Relaxed structures from a DFT study of a Si dangling bond (backed by three Si) near the interface of Si2N2O on Si(001)

They can include metastable forms and reference structures, such as a clean host or a free molecule. Learned potentials proposed many of the starting structures, and made any amorphous part.

A reaction's end (H8N50O25Si161), relaxed in r2SCAN:
244
Lattice="11.5491 0 0 0 11.5491 0 -0.0578 0.2343 28.0609" pbc="T T T"
O 7.336 7.453 0.102
N 11.316 0.271 0.165
N 3.494 3.329 0.364
Si 9.472 4.029 0.706
Si 10.411 7.793 0.705
Si 6.534 11.502 0.683
Si 1.385 0.335 0.908
Si 9.688 0.417 0.864
Si 5.092 3.705 0.924
Si 5.877 7.62 0.859
Si 1.296 7.759 0.888
Si 2.071 4.033 1.14
H 9.627 10.775 1.856
Si 1.887 9.786 2.019
Si 5.808 1.816 2.108
Si 9.624 5.981 2.058
Si 5.971 9.633 2.09
Si 5.576 5.709 2.194
Si 9.526 2.219 2.28
Si 1.671 2.095 2.41
Si 1.911 5.995 2.355
Si 9.809 9.229 2.403
Si 7.65 5.804 3.438
Si 3.893 9.748 3.367
Si 3.803 1.912 3.489
Si 7.619 1.98 3.591
Si 11.462 5.766 3.578
Si 7.773 9.549 3.593
Si 0.135 9.711 3.649
Si 3.81 5.918 3.689
Si 11.37 2.043 3.75
Si 3.832 3.876 4.873
Si 7.67 3.93 4.897
Si 0 7.723 4.937
Si 7.657 7.656 4.948
Si 3.863 7.885 4.914
Si 3.83 11.582 4.878
Si 7.721 11.554 4.893
Si 11.505 0.064 5.008
Si 11.485 3.95 5.05
Si 5.767 11.595 6.24
Si 1.926 0.063 6.29
Si 1.931 3.883 6.277
Si 5.743 3.927 6.252
Si 9.546 3.926 6.334
Si 9.604 7.732 6.302
Si 1.933 7.764 6.289
Si 5.749 7.782 6.322
Si 9.582 11.583 6.338
Si 5.769 1.994 7.603
Si 1.947 5.809 7.625
Si 1.927 1.984 7.652
Si 9.583 1.987 7.665
Si 5.728 5.822 7.652
Si 9.588 5.826 7.695
Si 1.898 9.69 7.654
Si 5.762 9.717 7.663
Si 9.577 9.662 7.686
Si -0.016 1.991 8.995
Si 3.854 2.01 8.991
Si 7.66 1.997 9.014
Si 0.013 5.789 8.986
Si 3.823 5.8 9.031
Si 7.65 5.823 9.032
Si -0.018 9.682 9.021
Si 3.829 9.71 9.02
Si 7.658 9.713 9.055
Si 0.007 7.714 10.322
Si 3.828 7.748 10.333
Si -0.016 0.086 10.364
Si 3.839 0.119 10.369
Si 7.663 0.111 10.409
Si -0.002 3.888 10.4
Si 3.822 3.887 10.424
Si 7.664 3.892 10.415
Si 7.645 7.756 10.36
Si 9.616 7.723 11.636
Si 9.616 0.1 11.728
Si 1.914 0.159 11.724
Si 5.723 7.72 11.711
Si 1.919 7.754 11.694
Si 5.731 0.122 11.775
Si 1.896 3.889 11.818
Si 5.739 3.873 11.797
Si 9.615 3.886 11.764
Si 9.628 9.65 12.947
Si 1.908 9.738 12.954
Si 5.699 9.671 12.988
Si 5.751 5.809 13.118
Si 1.925 5.866 13.114
Si 9.578 5.855 13.058
Si 9.66 1.976 13.18
Si 1.891 1.99 13.265
Si 5.725 2.004 13.259
Si 7.672 9.538 14.206
Si 3.775 9.697 14.338
Si 0.002 9.823 14.28
Si 11.496 5.989 14.388
Si 7.738 1.935 14.531
Si 3.854 5.8 14.51
Si 7.682 5.773 14.471
Si -0.031 2.037 14.694
Si 3.792 1.985 14.71
Si 7.664 11.364 15.594
Si 7.602 7.746 15.734
Si 3.78 7.803 15.719
Si -0.018 7.995 15.667
Si 0.003 4.19 15.849
Si 7.826 3.886 15.907
Si 3.8 11.442 15.909
Si 11.441 11.491 15.941
Si 3.808 4.004 16.087
Si 9.56 8.219 16.91
Si 5.849 10.692 16.894
Si 1.858 7.869 17.081
Si 5.653 8.178 17.061
Si 5.898 3.675 17.224
Si 9.369 11.118 17.167
Si 9.742 4.418 17.326
Si 1.801 4.649 17.326
Si 1.83 11.108 17.254
O 9.291 1.01 17.997
N 1.69 6.308 18.029
N 1.91 9.449 17.979
N 9.105 9.589 18.053
N 6.087 2.198 18.259
H 10.088 3.348 18.286
O 5.32 7.273 18.432
O 1.493 3.51 18.489
Si 9.772 6.582 18.467
N 1.935 0.665 18.599
N 6.31 4.699 18.622
Si 6.159 0.5 18.721
N 8.261 7.154 19.096
Si 1.73 2.21 19.415
Si 5.504 5.983 19.423
Si 8.854 1.464 19.48
Si 6.645 3.269 19.502
Si 8.3 8.851 19.479
N 11.023 7.05 19.647
N 4.86 11.218 19.6
Si 3.319 0.349 19.706
Si 1.118 6.56 19.683
Si 1.658 9.461 19.683
N 7.503 0.483 19.87
H 7.918 6.676 19.923
O 6.817 9.39 19.932
N 3.376 2.057 19.959
N 8.245 3.022 19.961
N 4.11 5.141 19.996
O 0.078 9.663 20.021
N 2.107 7.917 20.34
O 10.127 1.174 20.44
N 2.522 10.636 20.604
Si 4.121 3.417 20.66
Si 10.848 8.411 20.719
Si 5.512 10.018 20.746
O 5.714 3.123 20.842
N 1.342 5.315 20.781
O 6.269 6.481 20.832
N 0.813 2.491 20.932
N 9.228 8.794 20.944
Si 3.001 5.477 21.243
N 4.726 8.599 21.431
Si 7.494 0.344 21.587
Si 10.849 2.076 21.583
Si 8.434 3.275 21.677
O 10.047 3.505 21.778
Si 1.346 3.902 21.782
Si 3.074 8.136 21.809
N 3.063 3.881 21.877
N 6.026 11.146 21.985
H 7.693 4.447 22.119
Si 5.906 7.462 22.106
O -0.021 8.213 22.185
Si 2.421 10.785 22.278
N 8.714 10.985 22.335
N 8.039 1.779 22.483
N 3.053 6.587 22.516
Si 8.683 9.301 22.483
O 3.61 0.19 22.721
N 7.166 8.487 22.746
O 1.073 11.437 22.835
N 2.591 9.267 22.99
Si 5.131 0.336 23.216
N 10.752 1.435 23.209
Si 9.141 0.726 23.397
N 5.164 2.048 23.385
H 6.041 2.55 23.417
N 0.8 4.255 23.424
N 5.379 6.407 23.468
H 6.789 8.814 23.638
Si 11.096 8.081 23.744
Si 0.817 1.102 23.879
O 7.946 6.066 23.854
N 10.532 6.501 23.919
N 9.729 9.13 23.919
N 2.197 2.142 23.96
Si 3.774 5.988 23.994
Si 3.865 2.621 24.3
N 3.488 4.329 24.45
Si 11.311 5.101 24.402
Si 6.529 5.999 24.613
Si 2.185 9.369 24.646
Si 1.879 3.698 24.682
Si 9.209 5.955 24.812
N 0.872 8.222 24.843
N 5.409 11.365 24.812
H 1.76 10.704 24.94
N 8.535 11.583 24.903
N 9.867 4.359 25.008
H 5.23 10.417 25.118
O 6.531 4.498 25.227
Si 9.217 10.044 25.287
O 0.567 0.743 25.445
N 3.208 6.808 25.401
N 0.694 5.516 25.839
O 6.462 7.152 25.765
O 3.435 9.319 25.753
Si 1.508 6.987 25.868
N 4.116 2.079 25.971
Si 5.412 0.985 26.064
N 6.854 1.979 26.122
O 8.09 9.222 26.136
O 8.937 6.706 26.227
Si 8.244 1.007 26.34
N 1.618 3.233 26.346
O 10.438 10.505 26.267
N 9.787 1.76 26.358
Si 10.983 0.489 26.528
Si 9.753 3.465 26.452
Si 6.862 3.647 26.59
Si 7.729 7.724 26.619
Si 3.535 7.957 26.655
Si 2.932 2.43 27.15
Si 0.794 4.432 27.256
N 8.355 3.917 27.357
N 1.98 7.661 27.39
O 5.462 11.666 27.454
O 5.766 4.239 27.579
N 10.772 4.038 27.696
O 4.707 8.031 27.728
O 2.404 1.005 27.794
N 8.139 0.346 27.997

A reaction's end (H8N50O25Si161), relaxed in r2SCAN:
244
Lattice="11.5491 0 0 0 11.5491 0 -0.0578 0.2343 28.0609" pbc="T T T"
O 7.345 7.447 0.115
N 11.308 0.229 0.158
N 3.49 3.357 0.345
Si 9.43 3.68 0.614
Si 10.421 7.884 0.745
Si 6.528 11.475 0.665
Si 1.366 0.337 0.89
Si 5.098 3.702 0.908
Si 5.882 7.631 0.862
Si 1.306 7.794 0.896
Si 9.685 0.068 0.979
Si 2.057 4.04 1.131
H 9.237 5.079 1.26
Si 1.893 9.815 2.028
Si 5.8 1.812 2.095
Si 5.961 9.644 2.101
Si 5.595 5.72 2.183
Si 9.758 9.632 2.221
Si 9.519 2.018 2.286
Si 1.93 6.016 2.34
Si 9.694 6.356 2.328
Si 1.666 2.099 2.398
Si 3.89 9.771 3.37
Si 3.798 1.927 3.482
Si 7.635 5.888 3.495
Si 7.599 2.015 3.594
Si 11.54 5.802 3.649
Si 7.795 9.639 3.563
Si 0.082 9.76 3.594
Si 3.827 5.935 3.682
Si 11.374 2.06 3.75
Si 3.828 0.055 4.883
Si 7.696 0.052 4.908
Si 3.834 3.892 4.866
Si 7.683 3.969 4.896
Si 0.001 7.808 4.939
Si 3.866 7.909 4.909
Si 11.514 0.081 5.006
Si 7.664 7.761 4.958
Si 11.483 3.955 5.068
Si 5.747 3.957 6.245
Si 1.927 0.086 6.295
Si 5.756 0.079 6.256
Si 9.581 0.063 6.33
Si 1.938 3.9 6.281
Si 9.545 3.95 6.346
Si 1.937 7.809 6.288
Si 5.748 7.832 6.323
Si 9.61 7.772 6.309
Si 5.768 2.027 7.608
Si 1.942 5.84 7.614
Si 5.733 5.857 7.641
Si 1.931 2.005 7.658
Si 9.584 2.006 7.669
Si 9.588 5.857 7.695
Si 1.907 9.72 7.666
Si 9.579 9.697 7.69
Si 5.755 9.752 7.678
Si -0.014 2.011 8.998
Si 3.856 2.035 8.998
Si 7.66 2.017 9.016
Si 0.014 5.811 8.984
Si 3.823 5.828 9.019
Si 7.65 5.845 9.03
Si -0.016 9.706 9.025
Si 3.83 9.737 9.036
Si 7.659 9.735 9.058
Si 0.008 7.733 10.323
Si 3.828 7.766 10.335
Si -0.013 0.106 10.368
Si 3.842 0.144 10.378
Si 7.663 0.13 10.412
Si -0.001 3.909 10.399
Si 3.821 3.915 10.421
Si 7.664 3.912 10.414
Si 7.645 7.775 10.36
Si 9.616 7.735 11.636
Si 9.618 0.114 11.73
Si 1.916 0.176 11.729
Si 5.723 7.733 11.712
Si 1.92 7.767 11.696
Si 5.733 0.137 11.781
Si 1.897 3.905 11.818
Si 5.739 3.889 11.795
Si 9.615 3.9 11.764
Si 9.628 9.661 12.948
Si 5.7 9.683 12.99
Si 1.91 9.75 12.955
Si 5.752 5.821 13.118
Si 1.926 5.878 13.117
Si 9.577 5.865 13.058
Si 9.66 1.988 13.18
Si 1.893 2.005 13.267
Si 5.726 2.018 13.261
Si 7.672 9.546 14.208
Si 3.777 9.701 14.34
Si 0.003 9.828 14.279
Si 11.495 5.993 14.388
Si 7.739 1.942 14.531
Si 3.856 5.803 14.511
Si 7.682 5.779 14.472
Si -0.03 2.042 14.693
Si 3.794 1.991 14.712
Si 7.663 11.37 15.596
Si 3.782 7.805 15.72
Si 7.603 7.751 15.734
Si -0.017 7.997 15.664
Si 0.004 4.19 15.848
Si 7.825 3.891 15.907
Si 3.8 11.445 15.911
Si 11.44 11.494 15.94
Si 3.813 4.006 16.09
Si 9.563 8.219 16.907
Si 5.849 10.693 16.896
Si 1.858 7.864 17.076
Si 5.654 8.176 17.065
Si 5.903 3.672 17.231
Si 9.369 11.118 17.168
Si 9.742 4.416 17.322
Si 1.802 4.642 17.324
Si 1.828 11.104 17.252
O 9.293 1.008 18.002
N 1.692 6.301 18.024
N 1.908 9.443 17.972
N 9.106 9.586 18.052
N 6.092 2.194 18.264
H 10.083 3.347 18.285
O 5.323 7.265 18.434
O 1.491 3.504 18.488
Si 9.772 6.575 18.459
N 1.931 0.658 18.598
N 6.317 4.693 18.629
Si 6.158 0.495 18.725
N 8.26 7.146 19.084
Si 1.729 2.202 19.413
Si 5.507 5.976 19.427
Si 8.855 1.455 19.487
Si 6.65 3.262 19.509
Si 8.302 8.841 19.474
N 11.023 7.034 19.641
N 4.86 11.209 19.604
Si 3.317 0.338 19.706
Si 1.119 6.549 19.678
Si 1.653 9.447 19.675
N 7.502 0.474 19.872
H 7.919 6.666 19.912
O 6.818 9.38 19.925
N 3.376 2.048 19.953
N 8.249 3.012 19.974
N 4.111 5.133 19.995
O 0.074 9.646 20.014
N 2.108 7.905 20.333
O 10.129 1.158 20.444
N 2.513 10.622 20.594
Si 4.122 3.406 20.657
Si 10.847 8.393 20.714
Si 5.514 10.002 20.744
O 5.714 3.115 20.846
N 1.342 5.305 20.778
O 6.273 6.467 20.838
N 0.811 2.478 20.934
N 9.227 8.77 20.94
Si 3.002 5.465 21.242
N 4.729 8.582 21.427
Si 7.497 0.326 21.588
Si 10.852 2.053 21.593
Si 8.439 3.254 21.692
O 10.052 3.482 21.792
Si 1.344 3.892 21.777
Si 3.077 8.121 21.802
N 3.06 3.868 21.871
N 6.032 11.122 21.987
H 7.698 4.426 22.137
Si 5.907 7.447 22.113
O -0.014 8.194 22.177
Si 2.417 10.769 22.267
N 8.723 10.964 22.321
N 8.042 1.756 22.493
N 3.053 6.574 22.517
Si 8.684 9.282 22.477
N 7.165 8.473 22.748
O 3.608 11.736 22.676
O 1.071 11.407 22.841
N 2.599 9.254 22.982
Si 5.12 0.307 23.206
N 10.754 1.405 23.217
Si 9.139 0.692 23.406
N 5.172 2.016 23.385
H 6.053 2.51 23.42
N 0.814 4.255 23.428
N 5.374 6.395 23.48
H 6.782 8.823 23.628
Si 11.101 8.067 23.735
Si 0.815 1.068 23.891
O 7.937 6.049 23.865
N 10.529 6.491 23.913
N 9.732 9.108 23.906
N 2.202 2.109 23.954
Si 3.767 5.969 23.998
Si 3.877 2.596 24.298
N 3.496 4.303 24.437
Si 11.319 5.1 24.404
Si 6.52 5.951 24.617
Si 2.195 9.348 24.637
Si 1.891 3.662 24.658
Si 9.211 5.936 24.807
N 0.877 8.209 24.837
N 5.346 11.313 24.803
H 1.791 10.687 24.946
N 8.497 11.519 24.888
N 9.869 4.335 24.961
H 5.119 10.372 25.098
O 6.518 4.427 25.184
Si 9.202 10 25.278
N 3.189 6.766 25.419
O 0.58 0.702 25.457
O 3.455 9.277 25.73
O 6.455 7.061 25.809
N 0.63 5.537 25.88
Si 1.489 6.981 25.887
N 4.117 2.065 25.971
Si 5.379 0.925 26.059
N 6.829 1.894 26.098
O 8.084 9.154 26.114
O 8.941 6.649 26.245
Si 8.237 0.943 26.34
N 9.781 1.697 26.261
N 1.62 3.244 26.326
O 10.417 10.47 26.263
Si 9.755 3.388 26.355
Si 10.973 0.453 26.529
Si 6.828 3.557 26.539
Si 7.728 7.668 26.629
Si 3.535 7.931 26.657
Si 2.93 2.441 27.141
Si 0.764 4.41 27.247
N 8.342 3.781 27.275
N 1.976 7.673 27.396
O 5.425 11.627 27.459
O 5.79 4.198 27.563
N 10.751 3.925 27.655
O 4.709 8.02 27.729
O 2.393 1.026 27.791
N 8.129 0.286 27.991

A reaction's end (H8N50O25Si161), relaxed in r2SCAN:
244
Lattice="11.5491 0 0 0 11.5491 0 -0.0578 0.2343 28.0609" pbc="T T T"
O 7.301 7.463 0.091
N 11.337 0.236 0.175
N 3.502 3.345 0.368
Si 9.486 3.944 0.721
Si 10.294 7.783 0.686
Si 6.54 11.489 0.669
Si 1.125 7.503 0.782
Si 1.363 0.435 0.91
Si 5.103 3.704 0.934
Si 5.852 7.614 0.866
Si 9.698 0.08 0.997
Si 2.079 4.052 1.131
H 1.845 8.947 1.174
Si 5.817 1.811 2.108
Si 9.628 5.933 2.054
Si 5.977 9.64 2.087
Si 9.528 2.067 2.234
Si 5.595 5.706 2.203
Si 9.78 9.59 2.166
Si 1.926 10.089 2.274
Si 1.658 2.155 2.435
Si 1.921 5.976 2.395
Si 7.667 5.812 3.442
Si 3.97 9.779 3.444
Si 3.808 1.933 3.487
Si 7.824 9.603 3.539
Si 7.633 1.991 3.587
Si 11.449 5.771 3.587
Si 0.025 9.733 3.635
Si 11.34 2.053 3.75
Si 3.838 5.937 3.7
Si 3.843 0.082 4.92
Si 3.833 3.89 4.881
Si 7.675 3.939 4.894
Si 7.689 7.703 4.904
Si 11.535 7.746 4.921
Si 3.871 7.894 4.942
Si 7.712 11.573 4.889
Si 11.505 0.086 5.017
Si 11.475 3.955 5.055
Si 1.922 0.074 6.303
Si 5.784 0.071 6.264
Si 1.926 3.893 6.277
Si 5.751 3.941 6.251
Si 9.541 3.939 6.341
Si 9.603 7.748 6.299
Si 1.92 7.787 6.282
Si 5.785 7.805 6.307
Si 9.574 11.601 6.338
Si 5.774 2.017 7.616
Si 1.941 5.826 7.617
Si 5.742 5.843 7.642
Si 1.925 1.999 7.659
Si 9.581 2 7.67
Si 9.586 5.841 7.694
Si 1.9 9.701 7.662
Si 5.768 9.729 7.667
Si 9.579 9.677 7.684
Si -0.018 2.002 8.999
Si 3.854 2.022 8.995
Si 7.663 2.011 9.024
Si 0.011 5.802 8.985
Si 3.827 5.819 9.015
Si 7.653 5.835 9.035
Si 3.834 9.717 9.022
Si 11.529 9.693 9.023
Si 7.662 9.724 9.058
Si 0.006 7.723 10.324
Si 3.829 7.756 10.333
Si -0.016 0.096 10.366
Si 3.841 0.128 10.369
Si 7.663 0.12 10.412
Si -0.003 3.901 10.4
Si 3.822 3.905 10.418
Si 7.666 3.905 10.421
Si 7.646 7.767 10.362
Si 9.616 7.73 11.638
Si 9.617 0.107 11.731
Si 1.915 0.166 11.724
Si 5.723 7.726 11.711
Si 1.92 7.76 11.694
Si 5.73 0.128 11.776
Si 1.898 3.899 11.815
Si 5.737 3.882 11.796
Si 9.617 3.895 11.768
Si 9.626 9.656 12.949
Si 1.907 9.743 12.954
Si 5.697 9.677 12.989
Si 5.75 5.816 13.118
Si 1.925 5.873 13.115
Si 9.578 5.862 13.06
Si 9.66 1.982 13.181
Si 1.892 1.998 13.262
Si 5.723 2.011 13.258
Si 7.669 9.543 14.207
Si 3.774 9.699 14.338
Si 0.001 9.826 14.28
Si 11.495 5.993 14.389
Si 7.736 1.938 14.529
Si 3.853 5.802 14.51
Si 7.681 5.776 14.471
Si -0.03 2.04 14.693
Si 3.791 1.987 14.71
Si 7.659 11.368 15.595
Si 7.599 7.749 15.733
Si 3.777 7.804 15.718
Si -0.02 7.998 15.667
Si 0.002 4.191 15.848
Si 7.823 3.887 15.905
Si 3.798 11.442 15.909
Si 11.439 11.493 15.941
Si 3.808 4.005 16.086
Si 9.557 8.221 16.907
Si 5.846 10.691 16.895
Si 1.856 7.867 17.081
Si 5.65 8.176 17.06
Si 5.897 3.67 17.224
Si 9.366 11.119 17.167
Si 9.739 4.417 17.322
Si 1.8 4.644 17.324
Si 1.828 11.102 17.254
O 9.287 1.008 18.001
N 1.688 6.305 18.026
N 1.908 9.444 17.98
N 9.1 9.589 18.052
N 6.086 2.193 18.259
H 10.082 3.348 18.283
O 5.316 7.266 18.427
O 1.492 3.499 18.48
Si 9.765 6.58 18.461
N 1.929 0.652 18.601
N 6.312 4.694 18.621
Si 6.153 0.495 18.724
N 8.256 7.154 19.089
Si 1.726 2.199 19.408
Si 5.501 5.976 19.418
Si 8.849 1.455 19.485
Si 6.645 3.264 19.502
Si 8.294 8.849 19.477
N 11.016 7.046 19.64
N 4.854 11.21 19.601
Si 3.313 0.339 19.71
Si 1.111 6.555 19.679
Si 1.652 9.456 19.684
N 7.496 0.476 19.874
H 7.912 6.673 19.915
O 6.81 9.383 19.931
N 3.372 2.048 19.953
N 8.243 3.015 19.964
N 4.106 5.132 19.986
O 0.072 9.659 20.02
N 2.099 7.911 20.34
O 10.119 1.159 20.446
N 2.516 10.627 20.611
Si 4.119 3.408 20.654
Si 10.839 8.405 20.712
Si 5.506 10.011 20.748
O 5.711 3.117 20.84
N 1.336 5.302 20.767
O 6.265 6.474 20.826
N 0.805 2.474 20.921
N 9.221 8.793 20.941
Si 2.994 5.466 21.23
N 4.721 8.589 21.431
Si 7.487 0.338 21.592
Si 10.845 2.061 21.588
Si 8.431 3.265 21.681
O 10.044 3.491 21.78
Si 1.341 3.885 21.765
Si 3.07 8.129 21.808
N 3.058 3.872 21.867
N 6.019 11.138 21.987
H 7.693 4.44 22.119
Si 5.904 7.451 22.102
O -0.033 8.194 22.177
Si 2.414 10.776 22.287
N 8.707 10.979 22.341
N 8.031 1.772 22.489
N 3.047 6.575 22.505
Si 8.676 9.296 22.483
N 7.163 8.474 22.745
O 3.602 11.734 22.723
O 1.069 11.428 22.847
N 2.591 9.256 23
Si 5.123 0.33 23.217
N 10.746 1.423 23.214
Si 9.132 0.718 23.411
N 5.15 2.041 23.387
H 6.027 2.542 23.432
N 0.786 4.227 23.395
N 5.376 6.387 23.458
H 6.796 8.781 23.647
Si 11.074 8.058 23.731
Si 0.808 1.094 23.894
O 7.928 6.053 23.851
N 10.508 6.478 23.908
N 9.722 9.12 23.918
N 2.182 2.14 23.969
Si 3.774 5.967 23.971
Si 3.847 2.611 24.301
N 3.477 4.321 24.444
Si 11.277 5.059 24.356
Si 6.516 5.979 24.615
Si 1.86 3.711 24.691
Si 2.158 9.347 24.651
Si 9.19 5.933 24.809
N 0.854 8.186 24.823
N 5.398 11.358 24.813
H 1.712 10.672 24.946
N 8.522 11.57 24.91
N 9.844 4.337 24.996
H 5.276 10.401 25.115
O 6.528 4.48 25.234
Si 9.207 10.035 25.29
N 3.203 6.792 25.374
O 0.565 0.724 25.458
N 0.718 5.439 25.769
Si 1.498 6.929 25.798
O 6.438 7.137 25.764
O 3.366 9.292 25.805
N 4.125 2.078 25.972
Si 5.414 0.976 26.067
N 6.859 1.959 26.143
O 8.072 9.201 26.115
O 8.908 6.676 26.224
N 9.792 1.745 26.337
O 10.417 10.499 26.285
Si 8.255 0.985 26.372
N 1.633 3.208 26.357
Si 9.747 3.44 26.444
Si 10.978 0.484 26.548
Si 6.866 3.629 26.601
Si 7.711 7.71 26.612
Si 3.499 7.906 26.66
Si 2.953 2.433 27.156
Si 0.793 4.405 27.242
N 8.36 3.893 27.363
N 1.926 7.549 27.36
O 5.446 11.656 27.456
O 5.777 4.239 27.589
N 10.776 4.018 27.681
O 2.43 1.016 27.823
O 4.643 7.982 27.761
N 8.138 0.29 28.006

A reaction's end (H8N50O25Si161), relaxed in r2SCAN:
244
Lattice="11.5491 0 0 0 11.5491 0 -0.0578 0.2343 28.0609" pbc="T T T"
O 7.327 7.469 0.113
N 11.311 0.242 0.164
N 3.491 3.33 0.361
Si 9.486 3.924 0.725
Si 6.518 11.493 0.662
Si 10.411 7.75 0.761
Si 1.363 0.353 0.886
Si 5.091 3.7 0.921
Si 5.863 7.618 0.863
Si 1.28 7.759 0.882
Si 9.677 0.091 0.964
Si 2.066 4.031 1.135
Si 9.619 9.53 2.032
Si 1.883 9.801 1.988
Si 5.813 1.811 2.103
Si 9.63 5.904 2.068
Si 5.917 9.642 2.075
Si 9.532 2.048 2.248
Si 5.576 5.703 2.192
Si 1.672 2.093 2.409
Si 1.903 5.993 2.352
H 10.364 10.241 3.303
Si 7.651 5.797 3.432
Si 3.871 9.761 3.375
Si 3.807 1.917 3.482
Si 7.746 9.59 3.528
Si 7.629 1.981 3.583
Si 11.46 5.738 3.576
Si 11.368 2.019 3.744
Si 3.807 5.921 3.682
Si 0.248 9.708 3.712
Si 3.844 0.048 4.884
Si 3.833 3.879 4.868
Si 7.673 3.929 4.89
Si 7.67 7.686 4.894
Si 11.512 7.702 4.924
Si 3.856 7.889 4.906
Si 7.72 11.561 4.88
Si 0.024 0.087 5.064
Si 11.487 3.927 5.05
Si 5.747 3.93 6.243
Si 5.782 11.597 6.244
Si 1.978 0.08 6.337
Si 1.935 3.883 6.275
Si 9.546 3.924 6.328
Si 9.582 7.744 6.296
Si 1.92 7.781 6.272
Si 5.762 7.797 6.29
Si 9.594 11.578 6.326
Si 5.774 2 7.601
Si 1.94 5.819 7.61
Si 5.736 5.835 7.63
Si 1.943 2.006 7.677
Si 9.587 1.984 7.658
Si 9.584 5.828 7.683
Si 1.907 9.689 7.666
Si 5.766 9.716 7.658
Si 9.579 9.668 7.686
Si -0.015 1.995 8.996
Si 3.87 2.019 9.004
Si 7.665 1.998 9.011
Si 0.009 5.797 8.977
Si 3.826 5.814 9.011
Si 7.649 5.828 9.024
Si -0.017 9.686 9.022
Si 3.84 9.707 9.024
Si 7.659 9.715 9.053
Si 0.008 7.716 10.321
Si 3.833 7.747 10.335
Si -0.015 0.09 10.365
Si 3.844 0.12 10.37
Si 7.663 0.113 10.407
Si -0.003 3.896 10.395
Si 3.829 3.904 10.42
Si 7.666 3.896 10.41
Si 7.647 7.758 10.357
Si 9.616 7.725 11.635
Si 9.616 0.102 11.728
Si 1.917 0.161 11.723
Si 5.727 7.719 11.712
Si 1.921 7.755 11.693
Si 5.733 0.122 11.776
Si 1.899 3.895 11.811
Si 5.742 3.88 11.795
Si 9.615 3.891 11.762
Si 9.627 9.652 12.947
Si 1.908 9.739 12.953
Si 5.7 9.671 12.989
Si 5.755 5.812 13.121
Si 1.926 5.868 13.114
Si 9.578 5.857 13.059
Si 9.659 1.98 13.178
Si 1.892 1.995 13.261
Si 5.724 2.008 13.257
Si 7.672 9.538 14.208
Si 3.775 9.696 14.339
Si 0.002 9.823 14.279
Si 11.496 5.99 14.388
Si 7.737 1.937 14.53
Si 3.854 5.8 14.51
Si 7.684 5.774 14.475
Si -0.03 2.039 14.691
Si 3.791 1.986 14.709
Si 7.661 11.365 15.594
Si 7.602 7.747 15.737
Si 3.779 7.803 15.721
Si -0.019 7.996 15.667
Si 0.002 4.19 15.849
Si 7.824 3.886 15.909
Si 3.798 11.442 15.909
Si 11.439 11.493 15.94
Si 3.807 4.004 16.088
Si 9.56 8.22 16.911
Si 5.847 10.692 16.895
Si 1.855 7.868 17.082
Si 5.651 8.177 17.064
Si 5.896 3.673 17.227
Si 9.366 11.119 17.168
Si 9.74 4.417 17.326
Si 1.798 4.647 17.327
Si 1.827 11.107 17.255
O 9.287 1.011 17.998
N 1.687 6.306 18.029
N 1.905 9.448 17.978
N 9.102 9.59 18.053
N 6.084 2.197 18.261
H 10.086 3.348 18.287
O 5.317 7.27 18.434
O 1.49 3.509 18.489
Si 9.769 6.581 18.467
N 1.93 0.663 18.599
N 6.307 4.698 18.624
Si 6.155 0.499 18.723
N 8.257 7.153 19.093
Si 1.725 2.208 19.417
Si 5.5 5.98 19.426
Si 8.85 1.462 19.482
Si 6.642 3.267 19.504
Si 8.297 8.849 19.48
N 11.018 7.047 19.647
N 4.856 11.214 19.6
Si 3.314 0.345 19.708
Si 1.113 6.558 19.684
Si 1.652 9.457 19.683
N 7.499 0.481 19.87
H 7.913 6.674 19.921
O 6.813 9.388 19.929
N 3.371 2.054 19.959
N 8.242 3.021 19.965
N 4.105 5.138 19.996
O 0.073 9.658 20.022
N 2.103 7.914 20.339
O 10.124 1.17 20.44
N 2.514 10.633 20.603
Si 4.116 3.413 20.661
Si 10.843 8.406 20.721
Si 5.509 10.013 20.747
O 5.709 3.122 20.843
N 1.336 5.313 20.782
O 6.265 6.476 20.836
N 0.806 2.488 20.933
N 9.223 8.79 20.945
Si 2.996 5.473 21.244
N 4.723 8.594 21.431
Si 7.491 0.34 21.588
Si 10.844 2.069 21.588
Si 8.431 3.271 21.682
O 10.044 3.498 21.782
Si 1.337 3.9 21.783
Si 3.072 8.133 21.809
N 3.055 3.877 21.875
N 6.023 11.141 21.984
H 7.692 4.445 22.124
Si 5.903 7.456 22.112
O -0.026 8.206 22.187
Si 2.414 10.782 22.277
N 8.712 10.982 22.333
N 8.034 1.775 22.485
N 3.051 6.584 22.516
Si 8.678 9.298 22.484
O 3.605 0.19 22.709
N 7.161 8.485 22.747
O 1.067 11.428 22.84
N 2.589 9.264 22.989
Si 5.125 0.331 23.212
N 10.746 1.426 23.212
Si 9.132 0.719 23.406
N 5.16 2.043 23.381
H 6.039 2.542 23.419
N 0.794 4.257 23.428
N 5.375 6.402 23.477
H 6.785 8.814 23.638
Si 11.089 8.078 23.746
Si 0.807 1.091 23.888
O 7.939 6.072 23.869
N 10.523 6.5 23.927
N 9.723 9.127 23.918
N 2.191 2.132 23.957
Si 3.767 5.982 23.995
Si 3.862 2.615 24.295
N 3.484 4.323 24.442
Si 11.302 5.098 24.41
Si 6.522 5.984 24.624
Si 2.183 9.365 24.645
Si 1.877 3.688 24.672
Si 9.203 5.954 24.826
N 0.867 8.222 24.843
N 5.392 11.358 24.808
H 1.768 10.703 24.944
N 8.51 11.568 24.9
N 9.858 4.357 25.013
H 5.213 10.41 25.114
O 6.539 4.479 25.229
Si 9.199 10.037 25.287
N 3.193 6.794 25.406
O 0.56 0.729 25.452
O 3.434 9.306 25.75
O 6.448 7.125 25.789
N 0.669 5.522 25.855
Si 1.493 6.985 25.871
N 4.113 2.08 25.964
Si 5.401 0.978 26.061
N 6.846 1.96 26.134
O 8.072 9.204 26.125
O 8.93 6.698 26.246
N 9.777 1.747 26.319
N 1.62 3.238 26.337
O 10.41 10.502 26.277
Si 8.241 0.988 26.355
Si 9.746 3.442 26.446
Si 10.966 0.489 26.536
Si 6.863 3.628 26.597
Si 7.717 7.714 26.627
Si 3.526 7.946 26.654
Si 2.931 2.434 27.142
Si 0.784 4.423 27.253
N 8.356 3.886 27.368
N 1.968 7.664 27.392
O 5.424 11.663 27.452
O 5.767 4.236 27.578
N 10.775 3.991 27.694
O 4.691 8.016 27.733
O 2.396 1.012 27.785
N 8.118 0.295 27.991
